Relaxed structures from a DFT study of CH3C(C)C(CH3)CO adsorbed on Ru(10-15)

They can include metastable forms and reference structures, such as a clean host or a free molecule. Learned potentials proposed many of the starting structures, and made any amorphous part.

A slab (C6H6ORu80), relaxed in rev-vdW-DF2 with the first 40 atoms held:
93
Lattice="12.5651 0 0 -1.1695 10.7792 0 0 0 25" pbc="T T F"
Ru 6.883 0.747 6
Ru 6.591 3.442 6
Ru 6.299 6.136 6
Ru 6.006 8.831 6
Ru 0.308 0.034 6.134
Ru 0.016 2.728 6.134
Ru -0.276 5.423 6.134
Ru -0.569 8.118 6.134
Ru 4.544 1.856 6.803
Ru 4.252 4.551 6.803
Ru 3.96 7.246 6.803
Ru 3.667 9.941 6.803
Ru 10.535 1.143 6.937
Ru 10.242 3.838 6.937
Ru 9.95 6.533 6.937
Ru 9.657 9.227 6.937
Ru 2.498 0.271 7.607
Ru 2.205 2.966 7.607
Ru 1.913 5.661 7.607
Ru 1.621 8.355 7.607
Ru 8.196 2.252 7.741
Ru 7.903 4.947 7.741
Ru 7.611 7.642 7.741
Ru 7.318 10.337 7.741
Ru 0.159 1.381 8.411
Ru -0.134 4.075 8.411
Ru -0.426 6.77 8.411
Ru -0.718 9.465 8.411
Ru 6.149 0.667 8.544
Ru 5.857 3.362 8.544
Ru 5.564 6.057 8.544
Ru 5.272 8.752 8.544
Ru 10.385 2.49 9.214
Ru 10.092 5.185 9.214
Ru 9.8 7.88 9.214
Ru 9.508 10.574 9.214
Ru 3.81 1.777 9.348
Ru 3.518 4.471 9.348
Ru 3.225 7.166 9.348
Ru 2.933 9.861 9.348
Ru 8.351 0.902 10.011
Ru 8.056 3.602 10.01
Ru 7.752 6.29 9.986
Ru 7.466 8.996 10.004
Ru 1.762 0.187 10.127
Ru 1.478 2.88 10.119
Ru 1.187 5.572 10.119
Ru 0.893 8.289 10.123
Ru 6.005 2.014 10.79
Ru 5.712 4.708 10.793
Ru 5.419 7.404 10.795
Ru 5.123 10.104 10.797
Ru 11.964 1.317 10.921
Ru 11.674 3.995 10.923
Ru 11.357 6.669 10.919
Ru 11.099 9.382 10.918
Ru 3.626 3.117 11.644
Ru 3.337 5.815 11.646
Ru 3.06 8.513 11.631
Ru 3.918 0.42 11.656
Ru 9.626 2.412 11.74
Ru 9.333 5.105 11.746
Ru 8.992 7.776 11.738
Ru 8.757 10.494 11.742
Ru 1.57 1.556 12.321
Ru 1.306 4.191 12.311
Ru 1.016 6.937 12.334
Ru 0.728 9.602 12.406
Ru 7.55 0.824 12.473
Ru 7.253 3.513 12.471
Ru 6.966 6.205 12.471
Ru 6.669 8.908 12.473
Ru 11.875 2.707 13.082
Ru 10.928 10.773 13.094
Ru 5.315 1.938 13.225
Ru 5.024 4.63 13.225
Ru 11.573 5.284 13.16
Ru 4.741 7.327 13.23
Ru 11.156 8.068 13.156
Ru 4.448 10.026 13.235
C -0.101 6.801 14.08
C -0.389 9.304 14.451
C 1.09 7.415 14.591
C 0.965 8.882 14.704
O -0.975 10.347 14.977
H 3.165 7.059 15.128
H 2.118 5.611 15.164
H 2.95 9.535 15.261
C 2.146 6.688 15.373
H 1.668 10.768 15.469
C 1.893 9.697 15.558
H 2.007 6.848 16.457
H 1.813 9.41 16.622

A slab (C6H6ORu80), relaxed in rev-vdW-DF2 with the first 40 atoms held:
93
Lattice="12.5651 0 0 -1.1695 10.7792 0 0 0 25" pbc="T T F"
Ru 6.883 0.747 6
Ru 6.591 3.442 6
Ru 6.299 6.136 6
Ru 6.006 8.831 6
Ru 0.308 0.034 6.134
Ru 0.016 2.728 6.134
Ru -0.276 5.423 6.134
Ru -0.569 8.118 6.134
Ru 4.544 1.856 6.803
Ru 4.252 4.551 6.803
Ru 3.96 7.246 6.803
Ru 3.667 9.941 6.803
Ru 10.535 1.143 6.937
Ru 10.242 3.838 6.937
Ru 9.95 6.533 6.937
Ru 9.657 9.227 6.937
Ru 2.498 0.271 7.607
Ru 2.205 2.966 7.607
Ru 1.913 5.661 7.607
Ru 1.621 8.355 7.607
Ru 8.196 2.252 7.741
Ru 7.903 4.947 7.741
Ru 7.611 7.642 7.741
Ru 7.318 10.337 7.741
Ru 0.159 1.381 8.411
Ru -0.134 4.075 8.411
Ru -0.426 6.77 8.411
Ru -0.718 9.465 8.411
Ru 6.149 0.667 8.544
Ru 5.857 3.362 8.544
Ru 5.564 6.057 8.544
Ru 5.272 8.752 8.544
Ru 10.385 2.49 9.214
Ru 10.092 5.185 9.214
Ru 9.8 7.88 9.214
Ru 9.508 10.574 9.214
Ru 3.81 1.777 9.348
Ru 3.518 4.471 9.348
Ru 3.225 7.166 9.348
Ru 2.933 9.861 9.348
Ru 8.348 0.905 10.014
Ru 8.058 3.603 10.009
Ru 7.767 6.299 10.012
Ru 7.46 8.982 10.002
Ru 1.771 0.187 10.121
Ru 1.472 2.892 10.11
Ru 1.179 5.57 10.116
Ru 0.891 8.272 10.118
Ru 6.002 2.017 10.799
Ru 5.711 4.711 10.796
Ru 5.418 7.405 10.796
Ru 5.126 10.104 10.797
Ru 11.385 6.7 10.944
Ru 11.106 9.383 10.895
Ru 11.982 1.307 10.951
Ru 11.675 3.992 10.962
Ru 3.924 0.429 11.646
Ru 3.635 3.125 11.64
Ru 3.338 5.812 11.643
Ru 3.04 8.516 11.644
Ru 9.634 2.411 11.712
Ru 9.338 5.103 11.742
Ru 9.048 7.817 11.805
Ru 8.761 10.477 11.755
Ru 1.623 1.555 12.314
Ru 1.261 4.224 12.347
Ru 1.041 6.901 12.316
Ru 0.715 9.606 12.332
Ru 7.532 0.826 12.478
Ru 7.26 3.519 12.472
Ru 6.948 6.2 12.477
Ru 6.645 8.911 12.475
Ru 11.596 5.409 13.095
Ru 11.281 8.049 13.103
Ru 10.993 10.77 13.117
Ru 5.319 1.945 13.232
Ru 11.931 2.624 13.151
Ru 5.023 4.638 13.229
Ru 4.718 7.327 13.226
Ru 4.425 10.028 13.229
C 9.521 9.171 13.424
C 11.148 0.679 14.711
C 8.994 9.294 14.782
H 8.311 7.249 14.869
O 11.234 1.928 14.991
C 9.198 10.506 15.444
C 8.293 8.164 15.476
H 7.239 8.42 15.682
H 8.767 7.961 16.452
C 9.783 0.057 16.784
H 7.517 10.723 16.774
H 10.02 1.091 17.063
H 9 10.167 17.57

A slab (C6H6ORu80), relaxed in rev-vdW-DF2 with the first 40 atoms held:
93
Lattice="12.5651 0 0 -1.1695 10.7792 0 0 0 25" pbc="T T F"
Ru 6.883 0.747 6
Ru 6.591 3.442 6
Ru 6.299 6.136 6
Ru 6.006 8.831 6
Ru 0.308 0.034 6.134
Ru 0.016 2.728 6.134
Ru -0.276 5.423 6.134
Ru -0.569 8.118 6.134
Ru 4.544 1.856 6.803
Ru 4.252 4.551 6.803
Ru 3.96 7.246 6.803
Ru 3.667 9.941 6.803
Ru 10.535 1.143 6.937
Ru 10.242 3.838 6.937
Ru 9.95 6.533 6.937
Ru 9.657 9.227 6.937
Ru 2.498 0.271 7.607
Ru 2.205 2.966 7.607
Ru 1.913 5.661 7.607
Ru 1.621 8.355 7.607
Ru 8.196 2.252 7.741
Ru 7.903 4.947 7.741
Ru 7.611 7.642 7.741
Ru 7.318 10.337 7.741
Ru 0.159 1.381 8.411
Ru -0.134 4.075 8.411
Ru -0.426 6.77 8.411
Ru -0.718 9.465 8.411
Ru 6.149 0.667 8.544
Ru 5.857 3.362 8.544
Ru 5.564 6.057 8.544
Ru 5.272 8.752 8.544
Ru 10.385 2.49 9.214
Ru 10.092 5.185 9.214
Ru 9.8 7.88 9.214
Ru 9.508 10.574 9.214
Ru 3.81 1.777 9.348
Ru 3.518 4.471 9.348
Ru 3.225 7.166 9.348
Ru 2.933 9.861 9.348
Ru 8.346 0.893 10.024
Ru 8.063 3.601 10.02
Ru 7.753 6.284 10.004
Ru 7.45 8.991 9.993
Ru 1.767 0.186 10.117
Ru 1.472 2.885 10.112
Ru 1.183 5.581 10.117
Ru 0.888 8.271 10.116
Ru 5.989 2.021 10.795
Ru 5.698 4.698 10.8
Ru 5.417 7.412 10.805
Ru 5.134 10.095 10.803
Ru 11.985 1.303 10.924
Ru 11.682 4.006 10.939
Ru 11.379 6.699 10.949
Ru 11.114 9.391 10.954
Ru 3.924 0.429 11.645
Ru 3.629 3.125 11.638
Ru 3.349 5.821 11.632
Ru 3.05 8.499 11.632
Ru 9.327 5.121 11.739
Ru 9.063 7.74 11.718
Ru 9.587 2.427 11.776
Ru 8.751 10.543 11.88
Ru 1.585 1.53 12.341
Ru 1.29 4.241 12.332
Ru 0.986 6.923 12.34
Ru 0.754 9.605 12.334
Ru 7.481 0.836 12.486
Ru 7.234 3.53 12.474
Ru 6.939 6.172 12.478
Ru 6.643 8.877 12.594
Ru 11.945 2.677 13.075
Ru 11.615 5.366 13.086
Ru 11.315 8.055 13.123
Ru 11.101 10.74 13.137
Ru 5.287 1.943 13.232
Ru 5.003 4.631 13.235
Ru 4.717 7.322 13.238
C 8.608 8.975 13.216
Ru 4.411 10.015 13.231
C 10.299 0.663 13.707
O 10.109 1.986 13.89
C 9.344 9.167 14.452
C 9.561 10.562 14.769
H 9.217 7.114 15.113
C 9.375 8.116 15.535
C 11.063 0.271 16.15
H 11.291 1.344 16.139
H 10.32 8.127 16.1
H 8.561 8.312 16.259
H 10.754 10.513 16.573
H 10.203 0.113 16.826

A slab (C6H6ORu80), relaxed in rev-vdW-DF2 with the first 40 atoms held:
93
Lattice="12.5651 0 0 -1.1695 10.7792 0 0 0 25" pbc="T T F"
Ru 6.883 0.747 6
Ru 6.591 3.442 6
Ru 6.299 6.136 6
Ru 6.006 8.831 6
Ru 0.308 0.034 6.134
Ru 0.016 2.728 6.134
Ru -0.276 5.423 6.134
Ru -0.569 8.118 6.134
Ru 4.544 1.856 6.803
Ru 4.252 4.551 6.803
Ru 3.96 7.246 6.803
Ru 3.667 9.941 6.803
Ru 10.535 1.143 6.937
Ru 10.242 3.838 6.937
Ru 9.95 6.533 6.937
Ru 9.657 9.227 6.937
Ru 2.498 0.271 7.607
Ru 2.205 2.966 7.607
Ru 1.913 5.661 7.607
Ru 1.621 8.355 7.607
Ru 8.196 2.252 7.741
Ru 7.903 4.947 7.741
Ru 7.611 7.642 7.741
Ru 7.318 10.337 7.741
Ru 0.159 1.381 8.411
Ru -0.134 4.075 8.411
Ru -0.426 6.77 8.411
Ru -0.718 9.465 8.411
Ru 6.149 0.667 8.544
Ru 5.857 3.362 8.544
Ru 5.564 6.057 8.544
Ru 5.272 8.752 8.544
Ru 10.385 2.49 9.214
Ru 10.092 5.185 9.214
Ru 9.8 7.88 9.214
Ru 9.508 10.574 9.214
Ru 3.81 1.777 9.348
Ru 3.518 4.471 9.348
Ru 3.225 7.166 9.348
Ru 2.933 9.861 9.348
Ru 8.351 0.906 10.014
Ru 8.059 3.597 10.01
Ru 7.764 6.297 10.01
Ru 7.459 8.991 9.986
Ru 1.758 0.19 10.122
Ru 1.473 2.893 10.114
Ru 1.185 5.57 10.116
Ru 0.89 8.281 10.124
Ru 6.001 2.017 10.797
Ru 5.718 4.712 10.79
Ru 5.42 7.404 10.795
Ru 5.124 10.101 10.797
Ru 11.985 1.31 10.927
Ru 11.673 3.998 10.941
Ru 11.386 6.686 10.921
Ru 11.085 9.353 10.908
Ru 3.918 0.422 11.648
Ru 3.633 3.123 11.645
Ru 3.338 5.816 11.646
Ru 3.039 8.515 11.649
Ru 9.643 2.404 11.732
Ru 9.339 5.104 11.74
Ru 9.036 7.807 11.74
Ru 8.751 10.479 11.726
Ru 1.62 1.581 12.313
Ru 1.271 4.227 12.326
Ru 1.023 6.887 12.312
Ru 0.749 9.623 12.384
Ru 7.542 0.824 12.476
Ru 7.261 3.516 12.469
Ru 6.963 6.21 12.472
Ru 6.675 8.904 12.467
Ru 11.896 2.644 13.144
Ru 11.582 5.406 13.088
Ru 11.26 7.967 13.148
Ru 12.125 0.032 13.162
Ru 5.32 1.941 13.231
Ru 5.027 4.636 13.225
Ru 4.735 7.331 13.229
Ru 4.436 10.025 13.23
C -0.358 9.456 14.08
C -0.068 0.88 14.959
O 12.045 2.075 15.134
C 0.088 9.773 15.41
H 1.318 8.016 15.563
C 0.759 0.192 15.912
C 1.042 8.897 16.158
H 1.961 9.454 16.411
H 0.602 8.561 17.111
C 1.11 0.777 17.244
H 2.165 1.104 17.267
H 0.483 1.65 17.461
H 0.984 0.041 18.052
